Relaxed crystal structures

FeCu (P4/mmm), relaxed in OFR2:
{"group": "P4/mmm", "cell": {"a": 2.501, "c": 3.665}, "sites": [["Fe", "1a", 0, 0, 0], ["Cu", "1d", 0.5, 0.5, 0.5]]}

FeIn (P4/mmm), relaxed in r2SCAN:
{"group": "P4/mmm", "cell": {"a": 2.866, "c": 4.04}, "sites": [["Fe", "1a", 0, 0, 0], ["In", "1d", 0.5, 0.5, 0.5]]}
